Relaxed structures from a DFT study of cyclo[C(CH3)(O)CHCHCHCH] adsorbed on Pt(111)

They can include metastable forms and reference structures, such as a clean host or a free molecule. Learned potentials proposed many of the starting structures, and made any amorphous part.

A slab (C6H7OPt76), relaxed in rev-vdW-DF2 with the first 38 atoms held:
90
Lattice="12.1874 0 0 -6.0937 10.5546 0 0 0 25" pbc="T T F"
Pt 0 0 6
Pt 4.811 0.555 6
Pt 9.622 1.111 6
Pt 2.245 1.667 6
Pt 7.056 2.222 6
Pt -0.321 2.777 6
Pt 4.49 3.333 6
Pt 9.301 3.889 6
Pt 1.924 4.444 6
Pt 6.735 5 6
Pt -0.641 5.555 6
Pt 4.169 6.111 6
Pt -3.207 6.666 6
Pt 1.604 7.222 6
Pt 6.414 7.777 6
Pt -0.962 8.333 6
Pt 3.849 8.888 6
Pt -3.528 9.444 6
Pt 1.283 9.999 6
Pt 3.207 0.37 8.283
Pt 8.018 0.926 8.283
Pt 0.641 1.481 8.283
Pt 5.452 2.037 8.283
Pt 10.263 2.592 8.283
Pt 2.886 3.148 8.283
Pt 7.697 3.703 8.283
Pt 0.321 4.259 8.283
Pt 5.132 4.814 8.283
Pt -2.245 5.37 8.283
Pt 2.566 5.925 8.283
Pt 7.377 6.481 8.283
Pt 0 7.036 8.283
Pt 4.811 7.592 8.283
Pt -2.566 8.147 8.283
Pt 2.245 8.703 8.283
Pt -5.132 9.258 8.283
Pt -0.321 9.814 8.283
Pt 4.49 10.369 8.283
Pt 1.604 0.186 10.528
Pt 3.858 1.848 10.532
Pt 1.281 2.96 10.524
Pt 6.109 3.515 10.549
Pt 3.544 4.623 10.533
Pt 0.98 5.734 10.527
Pt -1.586 6.85 10.531
Pt 3.236 7.393 10.527
Pt -4.161 7.957 10.526
Pt 0.663 8.519 10.524
Pt 5.467 9.059 10.533
Pt -1.91 9.631 10.532
Pt 6.439 0.762 10.559
Pt 11.198 1.294 10.596
Pt 8.667 2.425 10.601
Pt -1.301 4.075 10.585
Pt 8.354 5.165 10.596
Pt 5.817 6.254 10.585
Pt 2.905 10.192 10.557
Pt 4.816 0.546 12.829
Pt 2.274 1.662 12.828
Pt -0.229 2.781 12.823
Pt 4.478 3.328 12.82
Pt 1.965 4.45 12.833
Pt -0.545 5.603 12.827
Pt 4.197 6.106 12.839
Pt -3.166 6.75 12.795
Pt 1.652 7.231 12.827
Pt 6.446 7.771 12.836
Pt -0.923 8.351 12.829
Pt 3.89 8.857 12.816
Pt -3.505 9.462 12.829
Pt 1.294 9.977 12.81
Pt -6.043 10.538 12.828
Pt 9.663 1.098 12.903
Pt 7.025 2.201 12.893
Pt 9.435 3.975 12.991
Pt 6.737 4.954 12.978
O 9.238 1.081 14.867
C 7.275 2.695 14.901
C 7.25 4.203 14.916
C 8.66 4.633 15.006
C 9.526 3.513 15.103
H -3.243 5.659 15.249
H 6.445 2.211 15.434
C 8.7 2.265 15.398
H -1.634 3.58 15.468
H 6.51 4.717 15.545
C 8.652 2.038 16.92
H 8.044 1.148 17.129
H 9.668 1.87 17.305
H 8.21 2.906 17.432

A slab (C6H7OPt76), relaxed in rev-vdW-DF2 with the first 38 atoms held:
90
Lattice="12.1874 0 0 -6.0937 10.5546 0 0 0 25" pbc="T T F"
Pt 0 0 6
Pt 4.811 0.555 6
Pt 9.622 1.111 6
Pt 2.245 1.667 6
Pt 7.056 2.222 6
Pt -0.321 2.777 6
Pt 4.49 3.333 6
Pt 9.301 3.889 6
Pt 1.924 4.444 6
Pt 6.735 5 6
Pt -0.641 5.555 6
Pt 4.169 6.111 6
Pt -3.207 6.666 6
Pt 1.604 7.222 6
Pt 6.414 7.777 6
Pt -0.962 8.333 6
Pt 3.849 8.888 6
Pt -3.528 9.444 6
Pt 1.283 9.999 6
Pt 3.207 0.37 8.283
Pt 8.018 0.926 8.283
Pt 0.641 1.481 8.283
Pt 5.452 2.037 8.283
Pt 10.263 2.592 8.283
Pt 2.886 3.148 8.283
Pt 7.697 3.703 8.283
Pt 0.321 4.259 8.283
Pt 5.132 4.814 8.283
Pt -2.245 5.37 8.283
Pt 2.566 5.925 8.283
Pt 7.377 6.481 8.283
Pt 0 7.036 8.283
Pt 4.811 7.592 8.283
Pt -2.566 8.147 8.283
Pt 2.245 8.703 8.283
Pt -5.132 9.258 8.283
Pt -0.321 9.814 8.283
Pt 4.49 10.369 8.283
Pt 1.591 0.182 10.531
Pt 6.423 0.75 10.548
Pt 3.85 1.845 10.529
Pt 1.278 2.958 10.525
Pt -1.294 4.076 10.547
Pt 3.534 4.627 10.53
Pt 0.973 5.738 10.528
Pt -1.6 6.847 10.53
Pt 3.227 7.399 10.534
Pt -4.178 7.958 10.531
Pt 0.655 8.518 10.523
Pt 5.453 9.057 10.538
Pt -1.925 9.623 10.53
Pt 11.195 1.296 10.587
Pt 8.65 2.422 10.581
Pt 6.104 3.523 10.574
Pt 8.326 5.18 10.573
Pt 5.803 6.25 10.613
Pt 2.903 10.206 10.589
Pt 4.776 0.528 12.823
Pt 2.234 1.657 12.826
Pt -0.277 2.792 12.816
Pt 4.436 3.32 12.803
Pt 1.936 4.451 12.831
Pt -0.59 5.579 12.824
Pt 4.174 6.101 12.845
Pt -3.178 6.724 12.8
Pt 1.617 7.224 12.83
Pt 6.418 7.779 12.843
Pt -0.949 8.335 12.825
Pt 3.862 8.859 12.834
Pt -3.532 9.446 12.83
Pt 1.27 9.957 12.818
Pt -6.083 10.548 12.829
Pt 9.603 1.13 12.934
Pt 6.984 2.152 12.881
Pt 9.388 3.949 12.873
Pt 6.78 4.942 13.072
O 9.4 1.452 14.905
C 7.107 2.501 14.935
C 9.03 3.944 14.928
C 7.802 4.771 15.048
C 6.656 3.91 15.051
H 6.476 1.749 15.429
C 8.603 2.512 15.364
H -2.259 4.343 15.417
H 5.688 4.184 15.475
H 7.81 5.777 15.473
C 8.687 2.406 16.9
H 8.307 1.426 17.22
H 9.736 2.497 17.215
H 8.096 3.199 17.384

A slab (C6H7OPt76), relaxed in rev-vdW-DF2 with the first 38 atoms held:
90
Lattice="12.1874 0 0 -6.0937 10.5546 0 0 0 25" pbc="T T F"
Pt 0 0 6
Pt 4.811 0.555 6
Pt 9.622 1.111 6
Pt 2.245 1.667 6
Pt 7.056 2.222 6
Pt -0.321 2.777 6
Pt 4.49 3.333 6
Pt 9.301 3.889 6
Pt 1.924 4.444 6
Pt 6.735 5 6
Pt -0.641 5.555 6
Pt 4.169 6.111 6
Pt -3.207 6.666 6
Pt 1.604 7.222 6
Pt 6.414 7.777 6
Pt -0.962 8.333 6
Pt 3.849 8.888 6
Pt -3.528 9.444 6
Pt 1.283 9.999 6
Pt 3.207 0.37 8.283
Pt 8.018 0.926 8.283
Pt 0.641 1.481 8.283
Pt 5.452 2.037 8.283
Pt 10.263 2.592 8.283
Pt 2.886 3.148 8.283
Pt 7.697 3.703 8.283
Pt 0.321 4.259 8.283
Pt 5.132 4.814 8.283
Pt -2.245 5.37 8.283
Pt 2.566 5.925 8.283
Pt 7.377 6.481 8.283
Pt 0 7.036 8.283
Pt 4.811 7.592 8.283
Pt -2.566 8.147 8.283
Pt 2.245 8.703 8.283
Pt -5.132 9.258 8.283
Pt -0.321 9.814 8.283
Pt 4.49 10.369 8.283
Pt 11.238 1.284 10.533
Pt 8.658 2.4 10.527
Pt -1.277 4.06 10.527
Pt 8.332 5.167 10.533
Pt 0.964 5.727 10.515
Pt 5.782 6.289 10.535
Pt -1.609 6.837 10.521
Pt 3.211 7.396 10.525
Pt -4.164 7.961 10.528
Pt 0.643 8.513 10.531
Pt 5.47 9.072 10.537
Pt 2.9 10.179 10.523
Pt 1.635 0.212 10.603
Pt 6.409 0.739 10.554
Pt 3.854 1.851 10.619
Pt 1.308 2.926 10.577
Pt 6.06 3.504 10.605
Pt 3.552 4.598 10.577
Pt -1.917 9.636 10.555
Pt 4.896 0.441 12.849
Pt 9.644 1.097 12.832
Pt 7.118 2.208 12.82
Pt -0.366 2.778 12.81
Pt 9.298 3.883 12.837
Pt 1.873 4.515 12.763
Pt 6.767 5.01 12.842
Pt -0.655 5.543 12.828
Pt 4.194 6.16 12.806
Pt -3.195 6.642 12.831
Pt 1.619 7.229 12.827
Pt 6.427 7.771 12.837
Pt -0.947 8.259 12.811
Pt 3.865 8.891 12.828
Pt -3.527 9.379 12.821
Pt 1.351 9.966 12.811
Pt 6.09 10.534 12.841
Pt 2.231 1.646 13.043
Pt 4.517 3.35 13.037
O 4.965 0.37 14.846
C 2.277 2.732 14.999
C 3.465 3.619 14.997
C 2.709 1.379 15.126
C 4.64 2.82 15.121
H 1.284 3.101 15.262
H 3.395 4.676 15.259
H 2.078 0.59 15.541
C 4.216 1.375 15.454
H 5.577 3.202 15.534
C 4.379 1.162 16.972
H 4.018 0.158 17.233
H 5.443 1.234 17.235
H 3.813 1.912 17.544
